Relaxed structures from a DFT study of interstitial H near the interface of Al2O3 on As-terminated In0.5Ga0.5As(001)

They can include metastable forms and reference structures, such as a clean host or a free molecule. Learned potentials proposed many of the starting structures, and made any amorphous part.

A periodic cell (Al58As56Ga24H5In24O81, charge -1), relaxed in r2SCAN:
248
Lattice="11.849 0 0 0 11.7451 0 -0.5169 -0.4714 31.2563" pbc="T T T"
As 7.941 2.057 0.239
As 4.121 4.717 0.22
As 0.885 0.689 0.252
As 8.108 7.727 0.254
As 10.622 4.834 0.394
H 5.226 5.742 0.423
As 0.641 6.499 0.494
As 3.484 9.371 0.616
As 9.586 9.692 0.638
In 11.781 2.746 1.544
In 5.8 8.708 1.532
Ga 2.646 11.462 1.603
Ga 8.51 -0.002 1.734
In 5.708 2.946 1.663
Ga 2.598 5.717 1.898
Ga 8.985 5.939 1.858
In 11.679 8.607 1.878
As 4.101 1.306 3.005
As 10.069 1.38 3.106
As 7.374 4.407 3.11
As 4.17 7.196 3.171
As 7.24 10.168 3.205
As 1.399 4.105 3.287
As 1.39 10.121 3.3
As 10.124 7.283 3.513
Ga 8.678 2.824 4.57
In 5.646 11.662 4.63
Ga 2.837 2.719 4.661
In 5.7 5.718 4.675
Ga 2.801 8.633 4.671
In 11.58 11.614 4.652
In 11.708 5.638 4.766
Ga 8.639 8.75 4.759
As 1.415 1.286 6.116
As 7.313 1.356 6.075
As 4.12 10.149 6.136
As 4.16 4.198 6.151
As 10.013 4.223 6.151
As 1.447 7.175 6.16
As 7.274 7.222 6.152
As 10.032 10.177 6.193
Ga 8.664 -0.093 7.59
In 5.756 2.769 7.636
In 11.669 2.769 7.583
Ga 2.789 5.691 7.59
Ga 8.663 5.747 7.587
In 5.71 8.697 7.636
In 11.659 8.652 7.602
Ga 2.753 11.581 7.613
As 4.136 1.298 9.086
As 10.056 1.324 9.055
As 1.405 4.256 9.053
As 7.321 4.288 9.085
As 4.125 7.167 9.056
As 10.033 7.197 9.068
As 1.401 10.119 9.087
As 7.327 10.178 9.074
In 11.648 -0.141 10.537
Ga 2.773 2.796 10.517
Ga 8.717 2.814 10.501
In 11.618 5.693 10.521
Ga 2.761 8.608 10.523
Ga 8.684 8.701 10.539
In 5.749 -0.134 10.59
In 5.697 5.732 10.569
As 1.379 1.376 11.976
As 7.364 1.404 12.001
As 4.122 4.228 12.041
As 10.072 4.198 12.025
As 1.358 7.154 11.977
As 7.304 7.221 11.996
As 4.173 10.043 11.964
As 10.068 10.154 12.024
Ga 2.789 -0.167 13.28
Ga 8.659 5.697 13.385
Ga 8.755 -0.024 13.461
In 5.797 2.837 13.547
Ga 2.667 5.66 13.458
In -0.197 8.636 13.478
In -0.175 2.785 13.588
In 5.75 8.649 13.575
As 4.142 1.231 14.762
As 1.412 10.237 14.774
As 3.997 7.124 14.888
As 9.967 7.127 14.852
As 7.411 10.276 14.874
As 7.327 4.415 15.039
As 10.113 1.335 15.128
As 1.388 4.238 15.115
Ga 2.849 8.868 16.235
Ga 8.775 8.77 16.29
In 5.631 -0.194 16.368
Ga 2.793 2.508 16.387
Ga 8.693 2.921 16.472
In 5.509 5.738 16.524
In 11.532 5.775 16.463
In -0.1 -0.247 16.577
As 0.758 7.971 17.47
As 6.581 7.976 17.485
As 2.115 0.536 17.727
As 4.575 3.554 17.677
H 8.42 0.328 17.751
As 7.313 1.367 17.792
As 4.656 9.597 17.83
As 10.637 9.453 17.895
As 10.02 4.493 18.231
H 1.082 7.686 18.923
Al 3.043 3.955 19.393
O 9.646 -0.235 19.733
O 1.438 4.675 19.726
O 6.911 5.908 19.78
O 0.033 1.955 19.933
Al -0.119 3.742 19.855
Al 8.666 5.718 19.938
Al 6.944 7.855 19.881
Al 1.606 1.034 20.03
Al 7.473 1.756 20.241
O 6.97 9.629 20.174
O 4.56 0.331 20.338
O 2.793 2.45 20.431
O 8.804 7.494 20.373
Al 10.435 1.066 20.49
O 9.16 2.346 20.495
O 3.848 5.177 20.514
Al 8.376 10.672 20.507
O 6.057 2.772 20.702
Al 5.68 10.829 20.677
Al 4.462 1.938 20.799
Al 5.504 5.753 20.831
O 7.176 0.164 20.982
Al 2.16 5.86 21.004
O 5.481 7.522 21.054
O 1.204 -0.129 21.272
O 2.66 7.533 21.402
O 11.194 3.855 21.584
O 8.785 4.97 21.563
O 0.407 6.406 21.567
Al 9.909 8.245 21.625
O -0.253 8.889 21.848
O 9.184 9.868 21.858
Al 9.357 3.329 21.997
Al 4.175 8.314 22.003
O 4.757 10.033 22.031
O 10.558 0.781 22.266
O 6.284 5.125 22.337
Al 6.17 3.337 22.435
Al 1.118 7.826 22.437
Al 0.696 10.399 22.372
O 4.363 2.702 22.502
O 2.021 4.819 22.486
O 7.794 2.538 22.578
Al 0.207 5.02 22.612
Al 7.962 5.935 22.869
Al 2.782 3.363 22.989
O 9.378 7.163 22.951
O 1.929 9.368 23.096
Al 9.756 10.841 23.221
Al 11.456 1.898 23.33
O 1.293 2.512 23.372
Al 4.782 10.969 23.604
O 5.87 0.739 23.744
O 10.097 3.006 23.655
O 4.148 7.744 23.702
O 11.438 10.757 23.807
O 8.458 0.014 23.952
Al 7.462 1.476 23.976
O 1.34 7.169 24.11
O 7.16 7.162 24.105
O 3.533 0.528 24.15
O 6.16 3.093 24.276
O 8.339 4.877 24.313
O -0.383 5.16 24.286
O 6.133 10.004 24.38
Al 4.64 1.945 24.493
O 9.088 9.465 24.514
Al 8.863 7.736 24.57
Al 2.615 8.506 24.599
O 3.297 3.382 24.74
Al 5.478 7.203 24.717
Al 9.976 4.315 24.872
O 3.762 9.966 24.873
O -0.02 1.439 25.021
Al 6.743 4.574 25.046
O 5.237 5.475 24.996
Al 7.72 10.453 24.954
Al 1.521 2.455 25.263
Al -0.12 -0.256 25.389
Al 0.946 5.872 25.378
Al 3.009 -0.293 25.689
O 7.891 1.599 25.784
O 9.554 6.943 25.922
Al 3.871 4.69 26.038
Al 5.315 9.835 26.004
O 1.346 10.763 25.96
O 2.623 5.903 26.057
O 0.94 3.834 26.187
O 2.444 1.328 26.291
O 4.919 2.073 26.32
O 5.326 8.055 26.296
O 10.304 0.029 26.447
O 9.853 3.449 26.404
O 2.237 8.445 26.356
Al 9.521 1.664 26.579
O 7.112 10.239 26.594
O 6.977 4.025 26.672
Al 6.581 2.302 26.757
O 0.322 6.666 26.852
O 4.435 11.152 26.866
H 5.002 5.146 27.219
Al 10.619 7.485 27.182
O 11.117 9.207 27.199
Al 1.103 9.546 27.335
Al 2.112 6.981 27.541
Al 3.419 1.992 27.627
O 3.209 3.775 27.619
Al 10.572 10.763 27.934
Al 1.178 3.705 27.969
Al 5.159 7.614 28.048
Al 6.609 4.891 28.194
O 9.344 1.945 28.342
Al 9.653 3.736 28.254
Al 7.66 9.999 28.269
O 6.865 1.956 28.415
O 8.39 8.461 28.4
O 0.385 11.074 28.38
O 3.744 6.649 28.478
O 6.562 6.628 28.464
O 1.718 2.048 28.621
O 11.337 4.086 28.642
Al 4.723 11.191 28.649
O 8.376 4.922 28.686
O 1.613 5.369 28.738
O 1.682 8.458 28.681
O 4.667 9.193 28.732
O 9.025 11.106 28.693
O 10.324 6.726 28.786
O 4.415 1.306 28.954
Al 3.664 4.915 28.995
Al 8.4 6.823 29.048
O 6.521 11.144 29.031
O 2.909 11.018 29.137
Al 7.997 0.794 29.191
O 5.421 4.051 29.231
Al 1.457 0.405 29.347
Al -0.127 5.703 29.341
Al 3.017 9.256 29.55
Al 5.669 2.326 29.693
H 9.488 9.421 30.464

A periodic cell (Al58As56Ga24H5In24O81, charge -1), relaxed in r2SCAN:
248
Lattice="11.849 0 0 0 11.7451 0 -0.5169 -0.4714 31.2563" pbc="T T T"
As 0.947 0.75 0.244
As 7.949 2.101 0.212
As 4.165 4.727 0.188
As 10.651 4.824 0.348
As 0.672 6.497 0.33
As 8.116 7.778 0.265
H 5.266 5.754 0.4
As 9.629 9.717 0.641
As 3.496 9.375 0.659
In 11.809 2.781 1.558
In 5.801 8.731 1.589
Ga 2.66 11.48 1.625
Ga 8.535 0.025 1.725
In 5.726 2.961 1.656
Ga 2.592 5.746 1.818
Ga 9.039 5.93 1.834
In 11.751 8.558 1.809
As 4.123 1.323 3.008
As 10.091 1.4 3.098
As 7.399 4.424 3.094
As 4.175 7.178 3.162
As 7.276 10.195 3.208
As 1.433 4.148 3.27
As 1.388 10.115 3.285
As 10.161 7.301 3.477
In 5.667 -0.066 4.635
Ga 8.697 2.842 4.564
In 11.591 11.616 4.645
Ga 2.856 2.747 4.652
In 5.719 5.719 4.671
Ga 2.815 8.639 4.657
Ga 8.676 8.757 4.747
In 11.727 5.658 4.756
As 1.43 1.301 6.097
As 7.335 1.373 6.074
As 10.034 4.239 6.143
As 7.296 7.235 6.136
As 4.135 10.155 6.124
As 4.179 4.208 6.155
As 1.464 7.189 6.158
As 10.05 10.185 6.194
Ga 8.679 -0.082 7.591
In 5.772 2.778 7.641
In 11.686 2.778 7.577
Ga 2.803 5.705 7.591
Ga 8.679 5.759 7.581
In 5.729 8.707 7.627
In 11.678 8.662 7.608
Ga 2.768 11.594 7.601
As 4.148 1.303 9.084
As 10.072 1.336 9.054
As 1.416 4.268 9.052
As 7.337 4.303 9.083
As 4.143 7.181 9.053
As 10.047 7.206 9.068
As 1.419 10.136 9.084
As 7.34 10.187 9.073
In 11.663 -0.131 10.539
Ga 2.784 2.804 10.516
Ga 8.729 2.826 10.502
In 11.627 5.702 10.527
Ga 2.777 8.623 10.525
Ga 8.697 8.71 10.542
In 5.76 -0.129 10.594
In 5.71 5.743 10.572
As 1.389 1.389 11.98
As 7.373 1.415 12
As 4.132 4.236 12.038
As 10.08 4.207 12.032
As 1.369 7.168 11.977
As 7.315 7.231 12
As 4.185 10.053 11.974
As 10.082 10.164 12.025
Ga 2.801 -0.152 13.288
Ga 8.664 5.705 13.398
Ga 8.767 -0.012 13.462
Ga 2.675 5.667 13.457
In -0.185 8.647 13.488
In -0.17 2.79 13.598
In 5.802 2.843 13.552
In 5.76 8.652 13.588
As 4.146 1.248 14.778
As 1.426 10.252 14.783
As 4.008 7.115 14.892
As 9.982 7.131 14.859
As 7.424 10.289 14.872
As 10.119 1.341 15.139
As 1.393 4.25 15.119
As 7.329 4.416 15.052
Ga 2.863 8.868 16.23
Ga 8.79 8.781 16.287
In 5.643 -0.185 16.371
Ga 2.789 2.526 16.402
Ga 8.698 2.926 16.491
In 11.538 5.779 16.484
In -0.088 -0.24 16.593
In 5.51 5.728 16.55
As 0.773 7.977 17.472
As 6.595 7.978 17.458
As 4.542 3.554 17.736
H 8.412 0.34 17.763
As 2.115 0.574 17.765
As 7.308 1.381 17.811
As 4.666 9.6 17.814
As 10.649 9.456 17.898
As 10.017 4.492 18.242
H 1.103 7.703 18.926
Al 3.003 3.951 19.458
O 9.605 -0.283 19.733
O 1.408 4.674 19.792
O 6.893 5.857 19.761
Al -0.154 3.751 19.903
Al 8.641 5.701 19.945
Al 6.88 7.826 19.857
O -0.004 1.958 19.971
Al 1.574 1.048 20.071
O 6.914 9.603 20.168
Al 7.461 1.74 20.275
O 4.521 0.322 20.386
O 8.76 7.473 20.377
Al 10.413 1.009 20.487
O 9.156 2.301 20.538
Al 8.317 10.643 20.502
O 2.759 2.463 20.577
O 3.822 5.125 20.586
O 6.067 2.78 20.74
Al 5.622 10.787 20.705
Al 4.478 1.938 20.827
Al 5.484 5.725 20.81
O 5.355 7.485 20.869
O 7.134 0.142 20.985
Al 2.149 5.863 21.093
O 1.105 -0.123 21.27
O 2.652 7.515 21.506
O 11.166 3.868 21.627
O 8.774 4.927 21.556
O 0.382 6.387 21.658
Al 9.794 8.223 21.669
O -0.359 8.875 21.82
O 9.076 9.845 21.885
Al 9.363 3.302 22.031
O 4.736 9.997 22.077
Al 4.289 8.195 22.184
O 10.516 0.656 22.262
O 6.275 5.149 22.364
Al 1.056 7.867 22.443
Al 0.573 10.397 22.351
O 4.382 2.695 22.526
Al 6.173 3.345 22.497
O 7.793 2.533 22.618
O 2.006 4.797 22.555
Al 0.207 4.985 22.692
Al 2.718 3.253 22.851
Al 7.97 5.798 22.911
O 9.159 7.162 22.998
H 5.867 7.832 23.116
O 1.826 9.439 23.081
Al 9.696 10.82 23.212
Al 11.462 1.764 23.304
O 1.247 2.434 23.294
Al 4.756 11.008 23.592
O 5.883 0.814 23.701
O 10.143 2.886 23.67
O 11.338 10.655 23.845
O 3.757 7.642 23.862
O 8.463 -0.007 24.037
Al 7.49 1.475 24.006
O 3.537 0.551 24.151
O 0.975 7.414 24.2
O 6.122 3.244 24.334
O 8.402 4.699 24.291
O 11.441 5.124 24.38
O 6.095 10.116 24.416
Al 4.655 1.986 24.451
O 7.161 6.689 24.638
Al 5.328 7.223 24.62
Al 2.443 8.62 24.613
O 8.967 9.35 24.555
O 3.188 3.297 24.663
Al 8.793 7.615 24.702
Al 9.987 4.179 24.891
O 3.719 9.981 24.868
O 0.043 1.293 24.957
Al 7.696 10.425 24.988
Al 6.688 4.851 25.077
Al 1.525 2.337 25.24
O 4.991 5.513 25.207
Al -0.147 -0.358 25.401
Al 0.614 6.218 25.449
Al 3.013 -0.295 25.694
O 7.914 1.68 25.791
Al 3.523 4.685 25.79
O 2.284 5.871 25.987
O 9.767 6.971 25.952
Al 5.279 9.845 25.993
O 1.349 10.711 25.966
O 5.31 8.092 26.249
O 2.47 1.278 26.336
O 4.969 1.967 26.257
O 0.921 3.545 26.312
O 2.16 8.413 26.376
O 10.345 0.063 26.515
O 9.857 3.43 26.477
Al 9.517 1.664 26.628
O 7.108 10.219 26.624
Al 6.577 2.43 26.69
O 6.824 4.193 26.706
O 4.411 11.11 26.9
O 0.23 6.695 27.217
O 11.153 9.308 27.345
O 3.541 3.858 27.415
Al 10.373 7.708 27.409
Al 1.145 9.557 27.411
Al 3.548 2.046 27.524
Al 2.167 6.977 27.514
Al 1.114 3.604 28.025
Al 5.213 7.623 27.969
Al 10.68 10.902 28.047
O 3.862 6.516 28.209
O 8.569 8.428 28.23
Al 7.752 9.992 28.244
Al 9.701 3.707 28.339
Al 6.761 4.891 28.31
O 9.405 1.917 28.409
O 6.93 2.047 28.359
O 6.62 6.637 28.421
O 0.528 11.156 28.423
Al 4.796 11.231 28.646
O 1.919 2.131 28.685
O 11.361 4.145 28.664
O 1.759 5.235 28.706
O 1.822 8.456 28.725
O 9.077 11.106 28.744
O 8.451 4.907 28.772
O 4.744 9.144 28.767
O 4.503 1.347 28.893
Al 3.635 4.875 28.94
O 10.26 6.773 28.935
Al -0.032 5.853 29.042
O 6.595 11.153 29.014
Al 8.423 6.85 29.139
Al 7.998 0.808 29.183
O 5.448 4.12 29.187
O 3.045 11.046 29.244
Al 1.627 0.47 29.397
Al 3.127 9.28 29.612
Al 5.722 2.381 29.651
H 9.51 9.455 30.461

A periodic cell (Al58As56Ga24H5In24O81, charge -1), relaxed in r2SCAN:
248
Lattice="11.849 0 0 0 11.7451 0 -0.5169 -0.4714 31.2563" pbc="T T T"
As 0.96 0.713 0.223
As 7.919 1.994 0.232
As 4.11 4.671 0.235
As 8.1 7.661 0.299
As 10.64 4.799 0.425
H 5.207 5.705 0.435
As 0.665 6.457 0.505
As 3.47 9.298 0.642
As 9.57 9.638 0.677
In 11.796 2.712 1.564
In 5.733 2.894 1.65
In 5.785 8.654 1.576
Ga 2.66 11.423 1.607
Ga 8.481 11.706 1.735
Ga 2.604 5.67 1.921
Ga 8.993 5.891 1.896
In 11.679 8.565 1.891
As 4.107 1.279 3.008
As 10.06 1.342 3.096
As 7.367 4.372 3.121
As 4.164 7.148 3.202
As 7.23 10.135 3.222
As 1.396 4.073 3.312
As 1.386 10.096 3.3
As 10.132 7.248 3.535
Ga 8.677 2.796 4.567
In 5.639 11.638 4.64
Ga 2.841 2.687 4.669
In 5.706 5.68 4.696
Ga 2.793 8.61 4.678
In 11.573 11.59 4.651
In 11.709 5.606 4.791
Ga 8.64 8.726 4.766
As 1.404 1.264 6.116
As 7.306 1.338 6.076
As 4.105 10.131 6.142
As 4.15 4.174 6.163
As 9.999 4.197 6.159
As 1.439 7.161 6.17
As 7.268 7.206 6.158
As 10.025 10.161 6.196
Ga 8.654 -0.105 7.59
In 5.749 2.75 7.64
In 11.66 2.749 7.583
Ga 2.781 5.679 7.594
Ga 8.652 5.733 7.59
In 11.648 8.638 7.607
In 5.7 8.683 7.636
Ga 2.738 11.565 7.616
As 1.386 4.249 9.048
As 4.116 1.289 9.085
As 10.038 1.317 9.055
As 7.302 4.284 9.085
As 4.11 7.162 9.056
As 10.015 7.191 9.069
As 1.382 10.114 9.09
As 7.309 10.173 9.07
In 11.629 -0.143 10.537
Ga 2.753 2.794 10.511
Ga 8.698 2.814 10.494
In 11.6 5.688 10.515
Ga 2.744 8.607 10.52
Ga 8.663 8.701 10.534
In 5.731 -0.138 10.585
In 5.678 5.73 10.569
As 1.353 1.385 11.971
As 7.336 1.414 11.99
As 4.093 4.232 12.034
As 10.044 4.204 12.016
As 1.334 7.155 11.966
As 7.277 7.229 11.99
As 4.149 10.049 11.959
As 10.037 10.163 12.018
Ga 2.765 -0.155 13.269
Ga 8.634 5.707 13.375
Ga 8.725 -0.005 13.45
In 5.77 2.848 13.538
Ga 2.639 5.666 13.451
In 11.623 8.641 13.458
In -0.207 2.796 13.579
In 5.725 8.661 13.57
As 1.372 10.251 14.746
As 4.11 1.252 14.752
As 9.934 7.147 14.836
As 3.966 7.138 14.872
As 7.378 10.303 14.862
As 7.29 4.437 15.027
As 10.07 1.364 15.121
As 1.34 4.261 15.105
Ga 2.815 8.892 16.201
Ga 8.744 8.797 16.268
In 5.595 -0.171 16.359
Ga 2.74 2.53 16.363
In -0.148 -0.233 16.545
Ga 8.648 2.957 16.472
In 5.484 5.772 16.516
In 11.489 5.809 16.46
As 0.723 8.006 17.452
As 6.546 8.026 17.466
As 2.061 0.555 17.69
As 4.509 3.596 17.655
H 8.391 0.362 17.768
As 7.28 1.394 17.796
As 4.601 9.622 17.799
As 10.597 9.481 17.875
As 9.941 4.582 18.242
H 1.047 7.723 18.906
Al 2.977 4.048 19.353
O 9.63 -0.175 19.728
O 1.376 4.76 19.718
Al -0.185 3.833 19.837
O 6.872 6.02 19.773
O -0.029 2.046 19.907
Al 6.91 7.976 19.864
Al 1.52 1.094 19.968
Al 8.62 5.85 19.972
Al 7.423 1.862 20.235
O 6.959 9.754 20.155
O 4.553 0.361 20.304
O 2.709 2.502 20.334
O 8.758 7.621 20.396
Al 10.397 1.135 20.493
O 9.118 2.42 20.519
O 3.786 5.267 20.482
Al 8.373 10.77 20.547
O 5.961 2.859 20.591
Al 4.387 1.988 20.671
Al 5.7 10.925 20.733
Al 5.437 5.891 20.786
O 7.189 0.279 21.05
Al 2.099 5.928 21.004
O 5.416 7.654 20.993
O 1.169 -0.066 21.223
O 2.617 7.602 21.393
O 11.114 3.98 21.553
O 8.743 5.15 21.62
O 0.349 6.482 21.577
Al 9.836 8.342 21.678
O -0.309 8.976 21.799
O 9.106 9.957 21.935
Al 9.304 3.489 21.96
Al 4.14 8.387 22.012
O 4.838 10.084 22.098
O 10.562 0.789 22.233
Al 5.985 3.49 22.295
O 6.17 5.271 22.31
Al 0.626 10.485 22.335
O 4.231 2.79 22.352
Al 1.063 7.933 22.376
O 7.641 2.812 22.466
O 1.94 4.873 22.487
Al 0.126 5.095 22.624
Al 2.655 3.365 22.883
Al 7.901 6.055 22.977
O 1.916 9.461 23.037
O 9.284 7.345 23.053
Al 11.378 1.885 23.327
O 1.205 2.514 23.33
O 5.828 1.018 23.434
Al 9.657 10.838 23.364
O 10.03 3.027 23.595
Al 4.861 11.073 23.614
Al 7.487 1.549 23.674
O 4.111 7.691 23.681
O 11.389 10.728 23.816
H 5.671 3.472 23.981
O 8.569 0.269 24.065
O 3.561 0.503 24.128
O 1.226 7.314 24.063
O 7.06 7.266 24.14
O 11.401 5.156 24.339
Al 4.585 1.954 24.387
O 8.285 4.966 24.393
Al 2.61 8.576 24.543
O 3.235 3.313 24.634
O 6.226 10.543 24.616
Al 5.399 7.076 24.743
Al 8.725 7.949 24.68
O 8.968 9.698 24.681
O 3.844 9.937 24.822
Al 9.877 4.218 24.903
O -0.024 1.36 24.971
O 7.42 2.579 25.074
Al 6.774 4.277 25.121
Al 1.493 2.352 25.237
O 5.223 5.36 25.207
Al 0.816 6.09 25.297
Al -0.068 -0.326 25.388
Al 7.796 10.894 25.418
Al 3.075 -0.345 25.68
Al 3.69 4.615 25.833
O 2.49 5.846 25.901
O 1.414 10.698 25.931
O 9.52 7.142 25.974
Al 5.382 9.793 26.019
O 5.025 1.958 26.152
O 2.5 1.277 26.259
O 0.955 3.619 26.274
O 5.264 8.002 26.253
O 2.262 8.392 26.296
O 9.768 3.276 26.44
O 10.505 -0.044 26.579
O 7.926 0.662 26.559
Al 9.535 1.448 26.742
Al 6.728 2.127 26.68
O 7.1 9.863 26.744
O 6.719 4.018 26.833
O 0.314 6.672 26.891
O 4.433 11.057 26.901
Al 10.595 7.517 27.274
O 11.223 9.181 27.344
O 3.563 3.813 27.441
Al 2.181 6.934 27.45
Al 1.199 9.501 27.353
Al 3.579 2.004 27.485
Al 1.119 3.573 28
Al 5.247 7.548 28.001
Al 10.726 10.737 28.088
O 3.866 6.452 28.213
Al 9.694 3.61 28.321
Al 6.749 4.773 28.371
O 6.63 6.529 28.428
Al 7.747 9.887 28.375
O 0.589 11.034 28.428
O 9.474 1.844 28.492
O 6.959 2.073 28.452
O 1.917 2.069 28.619
O 8.53 8.378 28.56
O 11.361 4.016 28.687
O 1.703 5.213 28.705
O 1.863 8.385 28.651
Al 4.815 11.174 28.65
O 4.524 1.301 28.838
O 8.473 4.826 28.783
O 10.38 6.635 28.828
O 4.769 9.081 28.776
O 9.122 11.01 28.778
Al 3.641 4.834 28.986
O 6.604 11.133 29.026
Al 8.014 0.736 29.103
Al 8.478 6.736 29.131
O 5.409 4.082 29.297
O 3.081 10.993 29.26
Al 1.648 0.406 29.375
Al -0.059 5.638 29.353
Al 3.139 9.212 29.591
Al 5.707 2.326 29.677
H 9.485 9.351 30.508

A periodic cell (Al58As56Ga24H5In24O81, charge -1), relaxed in r2SCAN:
248
Lattice="11.849 0 0 0 11.7451 0 -0.5169 -0.4714 31.2563" pbc="T T T"
As 0.942 0.753 0.241
As 7.947 2.105 0.189
As 4.163 4.729 0.208
As 8.125 7.748 0.269
As 10.672 4.868 0.414
H 5.267 5.76 0.389
As 0.697 6.53 0.496
As 3.485 9.38 0.65
As 9.613 9.713 0.638
In 11.821 2.782 1.569
In 5.81 8.739 1.565
Ga 2.67 11.496 1.617
Ga 8.536 0.033 1.723
In 5.75 2.964 1.666
Ga 2.647 5.735 1.903
Ga 9.024 5.96 1.876
In 11.713 8.634 1.889
As 4.136 1.331 3.017
As 10.094 1.408 3.107
As 7.406 4.431 3.121
As 4.205 7.21 3.193
As 7.276 10.2 3.211
As 1.442 4.136 3.304
As 1.414 10.155 3.316
As 10.16 7.31 3.526
In 5.679 -0.06 4.649
Ga 8.708 2.848 4.588
Ga 2.872 2.743 4.683
In 5.737 5.736 4.704
Ga 2.828 8.659 4.689
In 11.601 11.643 4.674
In 11.743 5.663 4.788
Ga 8.672 8.775 4.777
As 1.443 1.313 6.135
As 7.345 1.379 6.095
As 4.192 4.218 6.177
As 10.046 4.244 6.169
As 1.478 7.201 6.182
As 7.309 7.247 6.174
As 4.152 10.17 6.155
As 10.06 10.201 6.216
Ga 8.692 -0.071 7.621
In 11.699 2.793 7.616
Ga 2.818 5.715 7.619
Ga 8.697 5.767 7.616
In 11.689 8.675 7.633
Ga 2.782 11.603 7.637
In 5.786 2.788 7.667
In 5.741 8.719 7.666
As 4.164 1.316 9.115
As 10.084 1.345 9.086
As 1.432 4.283 9.086
As 7.352 4.308 9.113
As 4.155 7.188 9.086
As 10.067 7.215 9.099
As 1.432 10.142 9.114
As 7.359 10.198 9.106
Ga 8.743 2.833 10.541
In -0.175 -0.124 10.573
In 5.777 -0.118 10.628
Ga 2.801 2.817 10.552
In 11.65 5.719 10.57
In 5.726 5.751 10.604
Ga 2.79 8.631 10.561
Ga 8.716 8.717 10.578
As 1.408 1.392 12.008
As 7.389 1.419 12.04
As 1.388 7.185 12.027
As 7.331 7.239 12.03
As 4.206 10.056 12.004
As 10.093 4.223 12.063
As 4.147 4.251 12.076
As 10.102 10.167 12.064
Ga 2.818 -0.152 13.319
Ga 8.681 5.721 13.439
Ga 8.776 -0.022 13.504
Ga 2.705 5.691 13.51
In -0.167 8.661 13.549
In -0.153 2.799 13.619
In 5.817 2.855 13.587
In 5.778 8.656 13.627
As 4.162 1.248 14.802
As 1.47 10.254 14.838
As 9.982 7.156 14.909
As 7.436 10.275 14.921
As 4.048 7.128 14.964
As 10.139 1.342 15.149
As 1.403 4.267 15.14
As 7.335 4.431 15.083
Ga 2.894 8.866 16.317
In 5.646 -0.195 16.4
Ga 2.808 2.553 16.407
Ga 8.771 8.773 16.384
Ga 8.715 2.926 16.487
In 11.539 5.784 16.51
In -0.069 -0.226 16.617
In 5.576 5.776 16.639
As 0.783 7.979 17.513
As 6.656 7.975 17.673
H 8.427 0.331 17.759
As 2.132 0.619 17.782
As 7.324 1.374 17.79
As 4.561 3.552 17.756
As 10.68 9.486 17.94
As 4.733 9.603 17.909
As 9.989 4.462 18.215
H 1.108 7.698 18.967
Al 2.972 3.919 19.438
O 1.36 4.625 19.743
O 9.576 -0.286 19.769
Al -0.201 3.698 19.863
Al 8.648 5.701 19.933
O 6.873 5.879 19.856
O -0.029 1.913 19.975
Al 1.56 1.034 20.086
Al 7.44 1.724 20.237
Al 6.951 7.771 20.193
O 4.493 0.32 20.333
O 8.991 7.438 20.273
O 6.933 9.56 20.291
Al 10.373 1.011 20.523
O 9.12 2.306 20.531
O 3.755 5.11 20.568
Al 8.318 10.624 20.572
Al 5.596 10.771 20.623
O 2.721 2.471 20.659
O 6.052 2.765 20.714
Al 4.469 1.925 20.796
Al 5.409 5.731 20.857
O 5.204 7.486 20.919
O 7.1 0.133 20.956
Al 2.073 5.81 21.036
O 1.165 -0.151 21.285
O 2.548 7.486 21.42
O 11.115 3.836 21.586
O 8.711 4.949 21.557
O 0.32 6.374 21.603
Al 9.889 8.17 21.648
O -0.291 8.893 21.843
H 7.266 7.338 21.908
O 9.142 9.8 21.9
Al 9.29 3.336 22.013
Al 4.057 8.298 21.989
O 4.693 10.008 22.022
O 10.503 0.689 22.291
O 6.14 5.104 22.4
Al 1.041 7.822 22.414
Al 0.656 10.383 22.374
O 4.379 2.621 22.52
Al 6.147 3.328 22.467
O 1.925 4.736 22.498
O 7.755 2.512 22.613
Al 0.128 4.977 22.627
Al 2.676 3.182 22.741
Al 7.854 6.04 22.765
O 9.395 7.131 23.036
O 1.929 9.37 23.048
Al 11.377 1.827 23.336
O 1.218 2.375 23.314
Al 9.733 10.749 23.257
Al 4.772 10.955 23.576
O 10.062 2.974 23.661
O 4.08 7.711 23.712
O 5.879 0.726 23.756
O 11.417 10.697 23.842
O 8.457 -0.044 24.001
Al 7.479 1.431 23.982
O 3.522 0.505 24.117
O 1.205 7.27 24.116
O 6.099 3.169 24.318
O 8.307 4.865 24.259
O 11.427 5.136 24.322
Al 4.625 1.942 24.418
O 7.087 6.986 24.391
O 6.108 9.973 24.371
O 3.185 3.295 24.61
Al 8.833 7.634 24.646
Al 2.567 8.544 24.567
O 9.048 9.377 24.568
Al 5.365 7.191 24.799
Al 9.898 4.31 24.85
O 3.744 9.961 24.862
O -0.086 1.411 25.04
Al 6.682 4.728 25.009
Al 7.695 10.387 24.961
Al 1.499 2.393 25.207
O 5.066 5.484 25.25
Al 0.8 6.028 25.342
Al -0.142 -0.29 25.404
Al 3.004 -0.297 25.668
O 7.914 1.667 25.758
Al 3.589 4.608 25.792
O 2.469 5.896 25.956
O 9.589 6.9 26
Al 5.291 9.845 25.995
O 1.343 10.748 25.959
O 4.929 1.982 26.247
O 0.968 3.7 26.237
O 2.438 1.306 26.277
O 5.273 8.094 26.333
O 2.215 8.436 26.328
O 9.843 3.47 26.408
O 10.298 0.007 26.476
Al 9.547 1.667 26.544
O 7.083 10.238 26.6
Al 6.564 2.392 26.663
O 6.837 4.155 26.676
O 0.306 6.675 26.941
O 4.396 11.118 26.881
Al 10.602 7.521 27.259
O 11.143 9.226 27.278
O 3.497 3.85 27.443
Al 1.131 9.551 27.352
Al 3.502 2.033 27.515
Al 2.147 6.982 27.473
Al 1.097 3.65 27.977
Al 10.607 10.804 27.986
Al 5.195 7.622 28.06
Al 9.682 3.715 28.241
O 9.384 1.933 28.323
O 6.898 2.047 28.341
Al 6.756 4.86 28.289
O 3.824 6.529 28.265
Al 7.672 10.021 28.263
O 6.586 6.592 28.429
O 8.395 8.472 28.397
O 0.442 11.119 28.393
O 1.838 2.122 28.613
Al 4.742 11.232 28.64
O 11.336 4.1 28.669
O 8.458 4.911 28.741
O 1.686 5.261 28.727
O 1.775 8.446 28.673
O 9.035 11.117 28.715
O 4.703 9.165 28.798
O 4.449 1.347 28.891
O 10.338 6.756 28.86
Al 3.613 4.883 28.964
O 6.536 11.195 29.001
Al 7.997 0.833 29.14
Al 8.434 6.856 29.094
O 5.428 4.107 29.175
O 2.966 11.044 29.186
Al 1.539 0.458 29.345
Al -0.088 5.719 29.346
Al 5.692 2.366 29.634
Al 3.058 9.283 29.592
H 9.522 9.431 30.464
